Relaxed point defects in BaO2 (I4/mmm)

Each is one defect in a periodic cell, named by the atoms that it adds and removes. Nearby atoms may have rearranged, and its site needn't be the most stable one. Unless it was free, the lattice is the bulk crystal's, which may come from another functional.

N in place of one O atom (Ba16NO31, charge -1), loosely relaxed in r2SCAN:
48
Lattice="0 -7.6209 -6.8575 -7.6209 0 -6.8575 7.6209 0 -6.8575" pbc="T T T"
N 0.212 -7.41 -17.731
Ba -1.912 -5.836 -17.233
O -0.034 -3.871 -16.424
O -1.92 -5.744 -14.502
O 1.895 -5.728 -14.49
Ba -0.063 -3.769 -13.764
Ba 3.774 -3.844 -13.716
O 5.693 -5.712 -13.058
O 1.908 -1.927 -13.058
O -5.723 -5.723 -13.023
O -1.953 -5.706 -13.012
O 1.896 -5.726 -13.002
O -0.632 -0.63 -11.601
O -0.093 -3.899 -11.069
O -3.813 -3.812 -11.081
O 3.77 -3.849 -11.076
Ba -1.941 -5.769 -10.364
Ba 1.784 -1.91 -10.38
Ba -5.675 -5.674 -10.314
Ba 1.896 -5.726 -10.346
Ba 5.644 -1.98 -10.174
Ba -2.031 -2.03 -10.106
O -3.868 -3.868 -9.588
O -0.022 -3.886 -9.579
O 3.754 -3.865 -9.591
O -3.887 -0.022 -9.58
O 3.749 -0.035 -9.564
O -0.093 -0.095 -9.471
O -1.954 -5.699 -7.69
O 1.913 -5.707 -7.656
O -5.698 -1.952 -7.69
O -1.945 -1.945 -7.565
O 1.878 -1.918 -7.644
O 5.657 -1.959 -7.408
Ba 3.799 -3.826 -6.961
Ba -0.009 -3.837 -6.854
Ba 3.851 -0.062 -6.904
Ba -3.838 -0.009 -6.856
Ba -0.004 -0.002 -6.889
O 1.915 -1.953 -6.155
O -1.933 -1.932 -6.076
O -0.034 -0.034 -4.265
O -0.048 -3.78 -4.194
O 3.72 -0.093 -4.213
O -3.781 -0.048 -4.192
Ba 1.851 -1.94 -3.504
O -0.022 -0.022 -2.782
Ba 0 -0.004 -0.231

N in place of one O atom (Ba16NO31, charge +3), loosely relaxed in r2SCAN:
48
Lattice="0 -7.6209 -6.8575 -7.6209 0 -6.8575 7.6209 0 -6.8575" pbc="T T T"
O 0 -3.823 -16.406
O -1.877 -5.744 -14.464
O 1.876 -5.745 -14.466
Ba 0.001 -7.62 -13.653
Ba 3.81 -7.62 -13.71
Ba -3.81 -3.81 -13.706
Ba 0.001 -3.812 -13.709
O -5.733 -5.732 -12.97
O -1.907 -5.714 -12.998
O 1.905 -5.716 -12.996
O 5.734 -5.733 -12.963
O -1.888 -1.888 -12.971
O 1.887 -1.886 -12.963
O 0 -7.62 -11.02
O 3.84 -7.619 -11.016
O -3.811 -3.81 -11.028
O 0.002 -3.782 -11.016
O 3.81 -3.81 -11.02
N 0.001 0 -10.98
Ba -1.903 -5.717 -10.288
Ba 1.896 -5.726 -10.29
Ba -5.609 -5.609 -10.281
Ba 5.609 -5.608 -10.275
Ba -2.01 -2.01 -10.281
Ba 2.012 -2.012 -10.275
O -0.001 0.001 -9.724
O 0 -7.62 -9.555
O -3.81 -3.81 -9.538
O 0.002 -3.796 -9.548
O 3.81 -3.81 -9.538
O -3.796 0 -9.548
O 3.796 0 -9.548
O -1.903 -5.717 -7.565
O 1.9 -5.721 -7.577
O -5.717 -1.902 -7.566
O -1.875 -1.875 -7.608
O 1.877 -1.876 -7.606
O 5.721 -1.899 -7.577
Ba 0.001 -7.62 -6.931
Ba -3.811 -3.81 -6.864
Ba 0 -3.809 -6.852
Ba -3.81 0 -6.851
O -1.904 -1.904 -6.138
O 1.908 -1.906 -6.14
O -0.002 -3.838 -4.159
O -3.838 0 -4.159
Ba -1.896 -1.894 -3.433
Ba 1.903 -1.903 -3.431

N in place of one O atom (Ba16NO31, atomic moments summing to 0.7 μB), loosely relaxed in r2SCAN:
48
Lattice="0 -7.6209 -6.8575 -7.6209 0 -6.8575 7.6209 0 -6.8575" pbc="T T T"
N 0.16 -7.475 -17.746
O -0.026 -3.894 -16.426
O -1.92 -5.772 -14.518
O 1.883 -5.746 -14.488
Ba -0.056 -3.78 -13.777
Ba 3.773 -3.844 -13.718
O 5.716 -5.737 -13.054
O -5.747 -5.748 -13.021
O -1.942 -5.714 -13.031
O 1.898 -5.721 -13.001
O 1.852 -1.898 -13.035
O -0.713 -0.535 -11.602
O 3.765 -3.864 -11.07
O -3.81 -3.815 -11.074
O -0.108 -3.812 -11.074
Ba -1.924 -5.779 -10.371
Ba 1.869 -5.756 -10.356
Ba 5.626 -5.727 -10.351
Ba -5.649 -5.659 -10.29
Ba 1.912 -2.003 -10.338
Ba 5.677 -1.955 -10.166
Ba -2.049 -2.062 -10.071
O -3.875 -3.865 -9.583
O -0.002 -3.884 -9.586
O 3.767 -3.867 -9.584
O -3.875 -0.007 -9.581
O 3.745 -0.028 -9.566
O -0.05 -0.08 -9.539
O -1.965 -5.677 -7.685
O 1.921 -5.701 -7.653
O -5.687 -1.956 -7.666
O 1.86 -1.921 -7.657
O -1.927 -1.927 -7.555
O 5.671 -1.954 -7.409
Ba -0.014 -3.843 -6.853
Ba 3.806 -3.821 -6.939
Ba 3.853 -0.057 -6.911
Ba -3.844 -0.018 -6.852
Ba -0.002 -0.008 -6.865
O 1.915 -1.948 -6.17
O -1.944 -1.946 -6.067
O -0.023 -0.023 -4.278
O -0.042 -3.82 -4.195
O -3.809 -0.051 -4.193
O 3.769 -0.111 -4.213
Ba 1.841 -1.933 -3.509
O -0.022 -0.027 -2.801
Ba 0 -0.002 -0.287

N in place of one O atom (Ba16NO31, charge +2, atomic moments summing to 0.9 μB), loosely relaxed in r2SCAN:
48
Lattice="0 -7.6209 -6.8575 -7.6209 0 -6.8575 7.6209 0 -6.8575" pbc="T T T"
O -0.056 -7.608 -16.512
O 0.002 -3.915 -16.428
O -1.917 -5.786 -14.517
O 1.887 -5.785 -14.485
Ba -0.089 -3.763 -13.78
Ba 3.783 -3.839 -13.725
O 5.719 -5.747 -13.06
O -5.771 -5.776 -13.022
O -1.932 -5.733 -13.038
O 1.889 -5.745 -13.048
O 1.821 -1.896 -13.02
O -0.932 -0.238 -11.588
O 3.77 -3.863 -11.064
O -3.814 -3.825 -11.074
O -0.084 -3.743 -11.074
N 0.126 -0.059 -10.933
Ba -1.913 -5.781 -10.376
Ba 1.855 -5.759 -10.352
Ba -5.608 -5.671 -10.327
Ba 5.552 -5.649 -10.306
Ba 2.014 -2.058 -10.309
Ba 5.701 -1.955 -10.179
Ba -2.075 -2.097 -10.088
O -3.883 -3.864 -9.584
O -0.017 -3.859 -9.598
O 3.758 -3.876 -9.576
O -3.879 -0.028 -9.594
O 3.776 -0.018 -9.566
O -1.96 -5.683 -7.678
O 1.849 -1.914 -7.67
O 1.925 -5.712 -7.628
O -5.695 -1.963 -7.646
O -1.923 -1.928 -7.582
O 5.699 -1.957 -7.393
Ba -0.028 -3.834 -6.864
Ba 3.812 -3.82 -6.918
Ba 3.899 -0.107 -6.906
Ba -3.828 -0.047 -6.854
Ba -0.029 -0.042 -6.832
O 1.897 -1.94 -6.19
O -1.938 -1.959 -6.094
O -0.03 -0.035 -4.275
O -0.016 -3.929 -4.185
O -3.827 -0.052 -4.18
O 3.74 -0.089 -4.207
Ba 1.836 -1.946 -3.519
O -0.015 -0.027 -2.806
Ba 0.001 -0.031 -0.313

N in place of one O atom (Ba36NO71, charge +1), loosely relaxed in r2SCAN:
108
Lattice="0 -11.4314 -6.8575 -11.4314 0 -6.8575 11.4314 0 -6.8575" pbc="T T T"
O 3.828 -11.416 -17.879
O 0.006 -7.676 -17.884
Ba -2.059 -9.378 -17.114
Ba 2.07 -9.381 -17.125
O 0.014 -11.358 -16.453
O -3.78 -11.407 -16.379
O 3.813 -11.417 -16.387
O 0.006 -7.622 -16.395
O -1.886 -9.533 -14.477
O 1.895 -9.527 -14.479
O 5.721 -9.509 -14.451
O -1.899 -5.717 -14.455
O 1.91 -5.705 -14.452
O -5.695 -9.509 -14.45
Ba -7.614 -11.407 -13.693
Ba -3.815 -11.408 -13.679
Ba 3.844 -11.407 -13.716
Ba -3.814 -7.585 -13.696
Ba 0.011 -7.589 -13.723
Ba 3.822 -7.593 -13.691
Ba -0.019 -3.756 -13.715
Ba 0.006 -11.403 -13.63
O -9.548 -9.524 -12.96
O -5.717 -9.501 -12.955
O -1.905 -9.49 -12.986
O 1.921 -9.501 -12.987
O 5.722 -9.486 -12.958
O 9.551 -9.482 -12.989
O -5.715 -5.702 -12.962
O -1.894 -5.68 -12.962
O 1.918 -5.695 -12.959
O 5.718 -5.699 -12.963
O 1.868 -1.847 -12.958
O -0.917 -0.164 -11.512
O -0.004 -11.418 -11.069
O -3.78 -11.423 -11.003
O 3.792 -11.416 -11.03
O -7.583 -7.575 -11.026
O -3.797 -7.605 -11.035
O 0.004 -7.601 -11.038
O 3.808 -7.605 -11.033
O 7.594 -7.573 -11.028
O -7.63 -3.787 -11.031
O -3.812 -3.801 -11.022
O 3.852 -3.82 -11.028
O 7.645 -3.781 -11.001
O -0.051 -3.663 -11.026
O -3.871 -0.034 -11.011
N 0.164 -0.015 -10.874
Ba -5.663 -9.514 -10.271
Ba -1.902 -9.502 -10.311
Ba 1.916 -9.495 -10.306
Ba 5.683 -9.517 -10.283
Ba -9.531 -5.674 -10.277
Ba -5.718 -5.7 -10.294
Ba -1.892 -5.735 -10.288
Ba 1.904 -5.722 -10.29
Ba 5.712 -5.71 -10.279
Ba 9.542 -5.673 -10.283
Ba 2.076 -2.023 -10.264
Ba -5.764 -1.885 -10.277
Ba 5.771 -1.877 -10.272
Ba -2.079 -2.056 -10.059
O 0.027 -11.393 -9.6
O -3.794 -11.393 -9.511
O 3.788 -11.411 -9.536
O -7.574 -7.568 -9.532
O -3.793 -7.597 -9.543
O 0.01 -7.615 -9.544
O 3.792 -7.599 -9.54
O 7.579 -7.572 -9.533
O -3.885 -3.859 -9.527
O -7.642 -3.799 -9.539
O 0.011 -3.779 -9.537
O 3.854 -3.831 -9.534
O 7.625 -3.813 -9.513
O -1.912 -9.472 -7.62
O 1.955 -9.471 -7.594
O -5.713 -5.687 -7.599
O -1.9 -5.66 -7.599
O 1.908 -5.67 -7.6
O 5.719 -5.697 -7.597
O -9.483 -1.9 -7.593
O -5.684 -1.888 -7.587
O 1.88 -1.866 -7.627
O 5.71 -1.884 -7.595
O -1.889 -1.873 -7.547
O 9.54 -1.888 -7.275
Ba 0.038 -11.408 -7.109
Ba -3.811 -7.596 -6.874
Ba 0.011 -7.598 -6.851
Ba 3.821 -7.595 -6.871
Ba -7.619 -3.797 -6.869
Ba 7.646 -3.773 -6.888
Ba -3.821 -3.807 -6.789
Ba 0.008 -3.795 -6.821
Ba 3.835 -3.799 -6.838
Ba 7.681 -0.005 -6.834
O -1.893 -5.714 -6.105
O 1.908 -5.701 -6.106
O -5.733 -1.889 -6.094
O -1.905 -1.89 -6.06
O 1.928 -1.885 -6.137
O 5.74 -1.892 -6.102
O -0.004 -3.781 -4.153
Ba 1.906 -1.894 -3.451
Ba -1.906 -1.896 -3.249
O 0.024 -3.792 -2.662

Cs in place of one Ba atom (Ba15CsO32, charge -1), relaxed in r2SCAN:
48
Lattice="0 -7.6209 -6.8575 -7.6209 0 -6.8575 7.6209 0 -6.8575" pbc="T T T"
O 0.002 -7.618 -17.821
O -3.811 -7.617 -16.405
O 3.817 -7.619 -16.404
O 0.004 -3.811 -16.403
O -1.895 -5.72 -14.465
O 1.907 -5.72 -14.466
Ba -3.857 -7.617 -13.72
Ba 0.001 -7.618 -13.718
Ba -3.804 -3.812 -13.72
Ba -0.004 -3.761 -13.721
O -1.898 -5.722 -12.973
O 1.905 -5.718 -12.975
O -5.62 -5.621 -12.974
O 5.623 -5.621 -12.973
O -1.996 -1.999 -12.973
O 2.005 -2.004 -12.974
O -0.002 -7.618 -11.108
O -3.808 -3.817 -11.036
O -0.002 -3.804 -11.037
O 3.814 -3.813 -11.037
Ba -5.718 -5.72 -10.295
Ba -1.899 -5.719 -10.285
Ba 1.905 -5.72 -10.29
Ba 5.723 -5.719 -10.297
Ba -1.898 -1.903 -10.293
Ba 1.904 -1.902 -10.296
O -3.805 -3.806 -9.548
O 0.004 -3.817 -9.548
O 3.816 -3.809 -9.548
O -0.002 -0.003 -9.476
O -1.999 -5.622 -7.607
O 2.003 -5.622 -7.607
O -5.617 -2.004 -7.608
O 5.625 -1.998 -7.607
O -1.901 -1.902 -7.607
O 1.903 -1.899 -7.607
Cs -0.004 -7.618 -6.86
Ba 0.002 -3.866 -6.864
Ba -3.807 -3.809 -6.863
Ba 3.87 -0.003 -6.863
O -1.899 -1.904 -6.116
O 1.902 -1.901 -6.116
O -0.003 -3.813 -4.178
O -3.808 -0.003 -4.178
O 3.823 -0.003 -4.18
Ba -1.898 -1.903 -3.43
Ba 1.903 -1.902 -3.431
O 0.001 -0.004 -2.763

Ag in place of one Ba atom (AgBa15O32, charge -1), relaxed in r2SCAN:
48
Lattice="0 -7.6209 -6.8575 -7.6209 0 -6.8575 7.6209 0 -6.8575" pbc="T T T"
Ba 1.895 -5.738 -17.154
Ba -1.877 -5.752 -17.135
O 0.004 -3.841 -16.409
O -1.92 -5.714 -14.465
O 1.897 -5.736 -14.448
Ba -3.903 -7.62 -13.726
Ba -3.81 -3.829 -13.713
Ba 3.807 -3.825 -13.681
Ba -0.017 -3.734 -13.731
Ag 0 -0.017 -13.484
O 6.075 -6.092 -13.145
O 1.545 -1.565 -13.145
O -1.892 -5.741 -12.975
O 1.931 -5.704 -12.957
O -5.615 -5.632 -12.956
O -2.004 -2.022 -12.956
O 3.815 -3.827 -11.068
O 3.807 -7.597 -11.043
O -3.811 -3.826 -10.991
O 0.037 -3.833 -11.045
O -0.002 -0.013 -10.989
Ba -1.889 -5.748 -10.292
Ba -1.902 -1.915 -10.297
Ba 1.885 -1.894 -10.279
Ba 1.888 -5.753 -10.247
Ba 5.735 -1.908 -10.243
O -0.007 -3.815 -9.555
O 3.814 -3.829 -9.581
O -3.796 -0.021 -9.553
O 3.8 -0.01 -9.554
O -3.811 -3.826 -9.501
O -0.002 -0.013 -9.468
O 1.955 -5.684 -7.587
O -2.054 -5.583 -7.603
O -5.568 -2.071 -7.604
O 5.668 -1.973 -7.587
O -1.9 -1.915 -7.59
O 1.923 -1.938 -7.604
Ba 0.017 -3.92 -6.865
Ba 3.902 -0.032 -6.869
Ba 0.001 -0.015 -6.836
O -1.932 -1.948 -6.098
O 1.895 -1.91 -6.114
O -0.041 -3.822 -4.183
O -3.802 -0.054 -4.186
O -0.001 -0.016 -4.181
Ba 1.886 -1.904 -3.43
O 0 -0.015 -2.668

Ag in place of one Ba atom (AgBa15O32, charge +1), loosely relaxed in r2SCAN:
48
Lattice="0 -7.6209 -6.8575 -7.6209 0 -6.8575 7.6209 0 -6.8575" pbc="T T T"
O 0 -7.608 -17.877
Ba 1.897 -5.735 -17.154
Ba -1.898 -5.724 -17.142
O -3.817 -7.601 -16.404
O -0.004 -7.59 -16.371
O 3.818 -7.601 -16.404
O 0.007 -3.806 -16.403
O -1.946 -5.695 -14.466
O 1.938 -5.698 -14.468
Ba -0.002 -3.78 -13.741
O -1.444 -1.391 -13.158
O 1.44 -1.393 -13.185
O -5.623 -5.649 -13.061
O 5.605 -5.623 -13.082
O -1.891 -5.673 -12.98
O 1.904 -5.666 -12.981
O -3.765 -3.801 -11.038
O -0.001 -3.79 -11.039
O 3.764 -3.792 -11.036
Ba -1.867 -5.759 -10.321
Ba 1.877 -5.763 -10.314
Ba -1.875 -1.868 -10.263
Ba 1.877 -1.86 -10.26
O -3.759 -3.831 -9.548
O 0.007 -3.829 -9.547
O 3.77 -3.821 -9.546
O -1.899 -1.954 -7.603
O 1.898 -1.949 -7.603
O -5.598 -1.998 -7.501
O 5.631 -1.973 -7.521
O -1.435 -6.229 -7.398
O 1.45 -6.233 -7.423
Ba -3.806 -3.806 -6.863
Ba 3.813 -3.813 -6.864
Ag -7.618 0 -6.855
Ba -3.804 -0.002 -6.859
Ba 0.005 -0.002 -6.861
Ba 3.803 -0.002 -6.871
Ba 0.005 -3.84 -6.845
O -1.933 -1.922 -6.116
O 1.952 -1.926 -6.117
O 0 -3.82 -4.177
O -3.816 -0.02 -4.179
O 0.01 -0.032 -4.21
O 3.826 -0.019 -4.18
Ba -1.89 -1.891 -3.431
Ba 1.899 -1.887 -3.437
O 0.005 -0.014 -2.703

Ag in place of one Ba atom (AgBa15O32, charge -3), loosely relaxed in r2SCAN:
48
Lattice="0 -7.6209 -6.8575 -7.6209 0 -6.8575 7.6209 0 -6.8575" pbc="T T T"
Ag 0.088 -7.544 -20.022
O 0.115 -7.55 -17.648
Ba 1.925 -5.731 -17.054
O 3.804 -7.588 -16.462
O -3.844 -7.614 -16.445
O 0.075 -3.839 -16.429
O 0.044 -7.443 -16.142
O -1.934 -5.784 -14.443
O 2.227 -6.062 -14.304
Ba 3.71 -3.905 -13.752
Ba -0.277 -3.322 -13.775
Ba 0.057 -7.575 -13.662
O -5.999 -6.006 -13.148
O 1.539 -5.389 -13.145
O -1.983 -5.69 -12.956
O 5.61 -5.577 -12.977
O 2.061 -1.977 -12.986
O -1.327 -1.351 -12.597
O -3.844 -7.561 -11.096
O 3.76 -7.605 -11.083
O -3.803 -3.791 -11.084
O 3.806 -3.825 -11.058
O -0.023 -3.839 -11.05
Ba 1.79 -5.816 -10.412
Ba -1.901 -5.721 -10.289
Ba 5.705 -5.707 -10.276
Ba 1.933 -1.937 -10.27
Ba -1.836 -1.826 -10.255
O 3.515 -4.147 -9.634
O -3.798 -3.799 -9.593
O -0.006 -3.819 -9.557
O 5.22 -2.398 -8.082
O 1.977 -5.652 -7.704
O -1.945 -5.625 -7.612
O -5.623 -1.982 -7.622
O 1.79 -1.985 -7.602
O -1.955 -1.939 -7.641
Ba -0.032 -3.907 -6.888
Ba 3.729 -3.889 -6.913
Ba 4.31 -0.283 -6.938
Ba -3.891 -0.031 -6.916
O -1.899 -1.925 -6.151
O 1.987 -1.894 -6.124
O 0.095 -3.872 -4.208
O -0.04 -0.065 -4.209
Ba -1.903 -1.93 -3.524
Ba 1.906 -1.897 -3.437
O -0.021 -0.026 -2.702

Ag in place of one Ba atom (AgBa15O32, charge -2, atomic moments summing to 0.9 μB), loosely relaxed in r2SCAN:
48
Lattice="0 -7.6209 -6.8575 -7.6209 0 -6.8575 7.6209 0 -6.8575" pbc="T T T"
O 0.03 -7.595 -17.786
Ba -1.901 -5.733 -17.158
Ba 1.885 -5.749 -17.13
O 3.792 -7.613 -16.45
O -3.813 -7.612 -16.413
O 0.028 -3.842 -16.439
O 0.02 -7.588 -16.27
O 2.027 -5.839 -14.458
O -1.891 -5.725 -14.454
Ba -0.105 -3.56 -13.756
Ba 0.028 -7.595 -13.696
Ba 3.767 -3.857 -13.745
Ba -3.79 -3.795 -13.709
Ag -0.073 -0.078 -13.382
O -6.122 -6.124 -13.162
O -1.946 -5.707 -12.963
O 1.772 -5.592 -13.002
O 5.612 -5.6 -12.973
O 2.03 -1.992 -12.978
O -1.534 -1.56 -12.798
O -3.82 -7.577 -11.083
O -3.829 -3.829 -11.076
O -0.023 -3.835 -11.036
O 3.796 -3.832 -11.047
Ba 1.86 -5.758 -10.324
Ba -1.884 -5.738 -10.268
Ba -1.873 -1.872 -10.272
Ba 1.893 -1.903 -10.301
O 3.701 -3.926 -9.562
O -3.813 -3.813 -9.589
O 0.006 -3.806 -9.546
O 5.423 -2.178 -7.911
O -1.948 -5.64 -7.607
O 2.042 -5.584 -7.596
O -5.636 -1.973 -7.613
O -1.931 -1.919 -7.627
O 1.873 -1.938 -7.599
Ba -0.007 -3.919 -6.879
Ba 4.068 -0.113 -6.892
Ba -3.908 -0.009 -6.887
O -1.898 -1.921 -6.138
O 1.945 -1.904 -6.107
O 0.056 -3.827 -4.214
O -0.012 -0.021 -4.2
O 3.777 -0.007 -4.189
Ba -1.906 -1.909 -3.493
Ba 1.89 -1.884 -3.411
O -0.007 -0.011 -2.69

Ag in place of one Ba atom (AgBa15O32, atomic moments summing to 0.9 μB), relaxed in r2SCAN:
48
Lattice="0 -7.6209 -6.8575 -7.6209 0 -6.8575 7.6209 0 -6.8575" pbc="T T T"
Ba -1.893 -5.746 -17.107
Ba 1.893 -5.742 -17.121
O -0.001 -3.827 -16.42
O 1.907 -5.723 -14.456
O -1.932 -5.701 -14.448
Ba -0.004 -3.766 -13.741
Ba 3.806 -3.821 -13.69
Ba -3.825 -3.835 -13.648
Ag 0.005 -0.007 -13.355
O 6.073 -6.083 -13.134
O -6.009 -6.02 -13.121
O -1.597 -1.61 -13.127
O 1.55 -1.563 -13.133
O -1.913 -5.715 -12.959
O 1.932 -5.699 -12.968
O -0.005 -3.802 -11.056
O 3.812 -3.822 -11.051
O -3.808 -3.819 -11.009
O -0.003 -0.01 -10.942
Ba -1.881 -5.761 -10.278
Ba 1.883 -5.749 -10.287
Ba -1.89 -1.897 -10.258
Ba 1.89 -1.903 -10.251
O -0.006 -3.82 -9.566
O 3.813 -3.822 -9.561
O -3.805 -0.013 -9.566
O 3.808 -0.009 -9.561
O -3.811 -3.822 -9.523
O -0.002 -0.008 -9.431
O -2.043 -5.591 -7.574
O 2.041 -5.589 -7.608
O -5.585 -2.053 -7.577
O 5.563 -2.071 -7.593
O -1.91 -1.923 -7.598
O 1.927 -1.944 -7.589
Ba 0.002 -3.876 -6.886
Ba -3.863 -0.009 -6.885
Ba 3.867 -0.015 -6.885
Ba -0.005 -0.015 -6.815
O -1.935 -1.949 -6.111
O 1.913 -1.926 -6.101
O -0.002 -3.846 -4.195
O -3.83 -0.009 -4.194
O -0.005 -0.01 -4.165
O 3.835 -0.012 -4.199
Ba -1.884 -1.889 -3.431
Ba 1.874 -1.889 -3.423
O -0.004 -0.01 -2.656

K in place of one Ba atom (Ba15KO32, charge -1), loosely relaxed in r2SCAN:
48
Lattice="0 -7.6209 -6.8575 -7.6209 0 -6.8575 7.6209 0 -6.8575" pbc="T T T"
O 0.006 -7.618 -17.879
O -3.8 -7.618 -16.407
O 0.007 -3.826 -16.404
O -1.9 -5.714 -14.465
O 1.912 -5.718 -14.465
Ba -3.879 -7.617 -13.723
Ba -0.004 -7.616 -13.723
Ba 3.888 -7.614 -13.722
Ba -3.806 -3.82 -13.721
Ba 0.004 -3.743 -13.725
O -5.68 -5.681 -12.975
O -1.902 -5.716 -12.973
O 1.908 -5.714 -12.974
O 5.679 -5.676 -12.973
O -1.939 -1.941 -12.973
O 1.945 -1.944 -12.973
O -0.002 -7.615 -11.056
O -3.808 -3.818 -11.038
O -0.001 -3.817 -11.037
O 3.811 -3.812 -11.035
Ba -5.725 -5.726 -10.31
Ba -1.892 -5.728 -10.263
Ba 1.898 -5.728 -10.271
Ba 5.732 -5.727 -10.312
Ba -5.724 -1.896 -10.264
Ba -1.891 -1.895 -10.301
Ba 1.896 -1.893 -10.318
O -3.805 -3.802 -9.549
O 0.008 -3.801 -9.548
O 3.812 -3.806 -9.546
O 0 -0.008 -9.527
O 3.799 0 -9.545
O -1.942 -5.68 -7.606
O 1.943 -5.681 -7.608
O -5.675 -1.947 -7.607
O -1.905 -1.907 -7.607
O 1.91 -1.903 -7.609
O 5.682 -1.939 -7.606
K 0.004 -7.618 -6.863
Ba -0.001 -3.889 -6.864
Ba -3.806 -3.812 -6.866
O -1.903 -1.908 -6.115
O 1.907 -1.906 -6.117
O -0.002 -3.794 -4.179
O -3.794 -0.005 -4.177
O 3.806 -0.006 -4.182
Ba -1.89 -1.895 -3.416
O 0.009 -0.009 -2.704

As in place of one O atom (AsBa16O31, charge -1), loosely relaxed in r2SCAN:
48
Lattice="0 -7.6209 -6.8575 -7.6209 0 -6.8575 7.6209 0 -6.8575" pbc="T T T"
As 0.242 -7.498 -18.086
O -0.009 -3.821 -16.368
O -1.94 -5.677 -14.454
O 1.851 -5.679 -14.463
Ba -0.052 -7.58 -13.768
Ba 3.793 -3.855 -13.733
Ba -3.897 -7.602 -13.646
Ba -0.085 -3.614 -13.627
O 5.659 -5.779 -13.096
O 2.105 -2.003 -13.064
O -1.957 -5.652 -12.973
O 1.88 -5.703 -12.979
O -5.685 -5.64 -13.021
O -0.432 -1.38 -11.912
O 3.79 -3.875 -11.057
O -3.796 -3.752 -11.07
O -0.034 -4.066 -10.993
Ba -1.946 -5.759 -10.369
Ba 1.893 -5.775 -10.345
Ba 1.883 -2.09 -10.287
Ba 5.635 -5.676 -10.203
Ba -5.606 -5.543 -10.182
Ba 5.642 -1.936 -10.195
Ba -1.998 -1.999 -10.051
O 3.753 -3.884 -9.572
O -3.801 -3.813 -9.578
O -3.876 -0.015 -9.562
O 3.678 -0.03 -9.564
O -0.01 -3.914 -9.512
O -0.272 -0.04 -9.497
O -2.033 -5.695 -7.731
O 1.896 -5.699 -7.654
O -5.725 -1.912 -7.683
O 1.818 -1.917 -7.633
O 5.573 -1.903 -7.557
O -1.967 -1.925 -7.523
Ba -0.149 -7.607 -7.259
Ba 3.795 -3.781 -6.934
Ba 3.777 -0.049 -6.925
Ba -0.032 -3.863 -6.799
O 1.887 -1.931 -6.146
O -1.923 -1.937 -6.038
O 0.009 -0.029 -4.322
O 3.846 -0.066 -4.196
O -3.722 -0.014 -4.173
O -0.034 -3.74 -4.143
Ba 1.87 -1.903 -3.503
O -0.032 -0.012 -2.856

As in place of one O atom (AsBa16O31, atomic moments summing to 0.6 μB), loosely relaxed in r2SCAN:
48
Lattice="0 -7.6209 -6.8575 -7.6209 0 -6.8575 7.6209 0 -6.8575" pbc="T T T"
As -0.024 -7.425 -18.143
O -0.011 -3.78 -16.37
O -1.922 -5.684 -14.448
O 1.873 -5.69 -14.448
Ba -0.015 -7.597 -13.752
Ba -3.843 -7.61 -13.666
Ba 3.801 -3.854 -13.699
Ba -0.072 -3.641 -13.647
O -5.766 -5.762 -13.051
O 5.767 -5.833 -13.067
O 2.042 -1.923 -13.085
O -1.954 -5.664 -12.971
O 1.911 -5.714 -12.97
O -0.458 -1.357 -11.891
O -3.811 -3.787 -11.055
O -3.87 -7.605 -11.027
O -0.067 -4.023 -11.004
O 3.749 -3.817 -11.038
Ba -1.952 -5.763 -10.37
Ba 1.873 -5.758 -10.368
Ba 1.878 -2.022 -10.293
Ba 5.642 -1.911 -10.203
Ba -5.606 -5.574 -10.138
Ba 5.51 -5.57 -10.128
Ba -2.051 -2.027 -10.019
O -3.825 -3.841 -9.563
O 3.671 -3.805 -9.554
O -3.884 -0.019 -9.554
O -0.01 -3.869 -9.524
O -0.147 -0.018 -9.542
O 3.714 -0.027 -9.543
O -1.967 -5.696 -7.697
O 1.959 -5.676 -7.682
O -5.648 -1.98 -7.718
O 1.845 -1.916 -7.639
O 5.605 -1.937 -7.565
O -1.934 -1.932 -7.515
Ba 3.782 -3.787 -6.894
Ba 3.855 -0.052 -6.897
Ba -0.016 -3.866 -6.817
O 1.896 -1.922 -6.155
O -1.922 -1.947 -6.032
O -0.034 -0.045 -4.34
O 3.897 -0.052 -4.181
O -0.033 -3.886 -4.141
Ba 1.866 -1.91 -3.539
O -0.025 -0.014 -2.882
Ba -0.01 -0.046 -0.48
